Relaxed crystal structures

AgAlF6 (C2/m), relaxed in r2SCAN+rVV10:
{"group": "C2/m", "cell": {"a": 7.029, "b": 6.888, "c": 10.116, "beta": 98.36}, "sites": [["Al", "4e", 0.25, 0.25, 0], ["Ag", "4i", 0.1974, 0, 0.2891], ["F", "4i", 0.2925, 0, 0.9635], ["F", "4g", 0, 0.1951, 0], ["F", "8j", 0.3, 0.2028, 0.1763], ["F", "8j", 0.0986, 0.1925, 0.389]]}

AuAlF8 (C2/m), relaxed in r2SCAN+rVV10:
{"group": "C2/m", "cell": {"a": 7.041, "b": 6.936, "c": 10.974, "beta": 98.04}, "sites": [["Al", "4e", 0.25, 0.25, 0], ["Au", "4i", 0.3141, 0, 0.29], ["F", "4i", 0.2897, 0, 0.9723], ["F", "4g", 0, 0.2028, 0], ["F", "8j", 0.294, 0.2103, 0.165], ["F", "8j", 0.334, 0.19, 0.4106], ["F", "4i", 0.5846, 0, 0.291], ["F", "4i", 0.0419, 0, 0.2796]]}

AgAlF8 (C2/m), no spin, relaxed in r2SCAN+rVV10:
{"group": "C2/m", "cell": {"a": 7.027, "b": 6.925, "c": 10.754, "beta": 97.43}, "sites": [["Al", "4e", 0.25, 0.25, 0], ["Ag", "4i", 0.3081, 0, 0.2945], ["F", "4i", 0.2909, 0, 0.9699], ["F", "4g", 0, 0.2014, 0], ["F", "8j", 0.2924, 0.2086, 0.1678], ["F", "8j", 0.3238, 0.1877, 0.4176], ["F", "4i", 0.5767, 0, 0.2981], ["F", "4i", 0.0383, 0, 0.2824]]}

NiAlF7 (P21), relaxed in r2SCAN+rVV10:
{"group": "P2_1", "cell": {"a": 6.87, "b": 4.999, "c": 11.745, "beta": 98.28}, "sites": [["Al", "2a", 0.2751, 0, 0.1037], ["Al", "2a", 0.7755, -0.0004, 0.1025], ["Ni", "2a", 0.3261, 0.5014, 0.3115], ["Ni", "2a", 0.8273, 0.5013, 0.3095], ["F", "2a", 0.1933, 0.797, 0.9786], ["F", "2a", 0.796, 0.7977, 0.9773], ["F", "2a", 0.3634, 0.1937, 0.2298], ["F", "2a", 0.7495, 0.1932, 0.2289], ["F", "2a", 0.3516, 0.6941, 0.1803], ["F", "2a", 0.7363, 0.6928, 0.1781], ["F", "2a", 0.5144, 0.0194, 0.0598], ["F", "2a", 0.0356, -0.0233, 0.1459], ["F", "2a", 0.5897, 0.5273, 0.363], ["F", "2a", 0.0638, 0.4744, 0.2569], ["F", "2a", 0.2964, 0.7911, 0.3835], ["F", "2a", 0.8919, 0.793, 0.38], ["F", "2a", 0.3071, 0.314, 0.4306], ["F", "2a", 0.9064, 0.3156, 0.4287]]}

PdAlF7 (P21/c), relaxed in r2SCAN+rVV10:
{"group": "P2_1/a", "cell": {"a": 6.969, "b": 4.784, "c": 12.172, "beta": 94.36}, "sites": [["Al", "4e", 0.7778, 0.7488, 0.1016], ["Pd", "4e", 0.8467, 0.2509, 0.3178], ["F", "4e", 0.7035, 0.0571, 0.0251], ["F", "4e", 0.0272, 0.8624, 0.102], ["F", "4e", 0.7455, 0.9173, 0.2318], ["F", "4e", 0.8661, 0.4348, 0.1717], ["F", "4e", 0.0966, 0.0721, 0.3178], ["F", "4e", 0.947, 0.5648, 0.3884], ["F", "4e", 0.8212, 0.0799, 0.4513]]}

NiAlF7 (P21/c), relaxed in r2SCAN:
{"group": "P2_1/a", "cell": {"a": 6.844, "b": 4.775, "c": 12.114, "beta": 94.93}, "sites": [["Al", "4e", 0.7776, 0.7501, 0.1041], ["Ni", "4e", 0.8374, 0.2509, 0.3134], ["F", "4e", 0.7019, 0.0516, 0.0216], ["F", "4e", 0.0274, 0.8602, 0.1046], ["F", "4e", 0.7504, 0.939, 0.2313], ["F", "4e", 0.8586, 0.4359, 0.1801], ["F", "4e", 0.0863, 0.1136, 0.3112], ["F", "4e", 0.9142, 0.5444, 0.3844], ["F", "4e", 0.8166, 0.0732, 0.4337]]}

PtAlF7 (P21/c), relaxed in r2SCAN+rVV10:
{"group": "P2_1/a", "cell": {"a": 6.992, "b": 4.819, "c": 12.204, "beta": 94.07}, "sites": [["Al", "4e", 0.7769, 0.7485, 0.1008], ["Pt", "4e", 0.8465, 0.2494, 0.3175], ["F", "4e", 0.7046, 0.0573, 0.0257], ["F", "4e", 0.0263, 0.8604, 0.1011], ["F", "4e", 0.7442, 0.913, 0.2312], ["F", "4e", 0.8646, 0.4359, 0.1697], ["F", "4e", 0.0969, 0.0661, 0.3181], ["F", "4e", 0.9501, 0.5658, 0.3878], ["F", "4e", 0.8222, 0.0779, 0.453]]}

PdAlF7 (C2221), relaxed in r2SCAN:
{"group": "C222_1", "cell": {"a": 19.29, "b": 4.716, "c": 4.437}, "sites": [["Al", "4a", 0.0673, 0, 0], ["Pd", "4a", 0.3619, 0, 0], ["F", "4b", 0, 0.8609, 0.25], ["F", "8c", 0.1346, 0.8339, 0.2395], ["F", "8c", 0.0678, 0.3118, 0.2318], ["F", "8c", 0.2049, 0.6697, 0.7347]]}

AuAlF8 (P-1), relaxed in r2SCAN+rVV10:
{"group": "P-1", "cell": {"a": 4.861, "b": 4.959, "c": 10.607, "alpha": 102.77, "beta": 90.01, "gamma": 90.26}, "sites": [["Au", "2i", 0.2505, 0.0945, 0.6977], ["Al", "1a", 0, 0, 0], ["Al", "1e", 0.5, 0.5, 0], ["F", "2i", 0.0655, 0.6779, 0.2977], ["F", "2i", 0.0883, 0.9085, 0.8294], ["F", "2i", 0.0981, 0.8102, 0.5725], ["F", "2i", 0.203, 0.7184, 0.0266], ["F", "2i", 0.2964, 0.2211, 0.031], ["F", "2i", 0.4029, 0.2595, 0.5722], ["F", "2i", 0.4144, 0.4044, 0.8291], ["F", "2i", 0.4327, 0.1268, 0.2961]]}

AuAlF8 (P21), relaxed in r2SCAN+rVV10:
{"group": "P2_1", "cell": {"a": 4.957, "b": 4.861, "c": 10.508, "beta": 101.16}, "sites": [["Al", "2a", 0.7505, 0, 0.0002], ["Au", "2a", 0.6336, 0.752, 0.3025], ["F", "2a", 0.8331, 0.9124, 0.1716], ["F", "2a", 0.3323, 0.5875, 0.1709], ["F", "2a", 0.9044, 0.9047, 0.4305], ["F", "2a", 0.459, 0.6004, 0.4276], ["F", "2a", 0.4053, 0.0688, 0.2958], ["F", "2a", 0.8567, 0.4342, 0.2992], ["F", "2a", 0.4667, 0.2024, 0.0281], ["F", "2a", 0.969, 0.2961, 0.03]]}

AuAlF8 (Pccn), relaxed in r2SCAN+rVV10:
{"group": "Pccn", "cell": {"a": 4.91, "b": 5.028, "c": 20.56}, "sites": [["Al", "4a", 0, 0, 0], ["Au", "4c", 0.25, 0.25, 0.1515], ["F", "4c", 0.25, 0.25, 0.9835], ["F", "4d", 0.25, 0.75, 0.9858], ["F", "8e", 0.0908, 0.0032, 0.0857], ["F", "8e", 0.099, 0.0316, 0.215], ["F", "8e", 0.565, 0.0291, 0.1487]]}
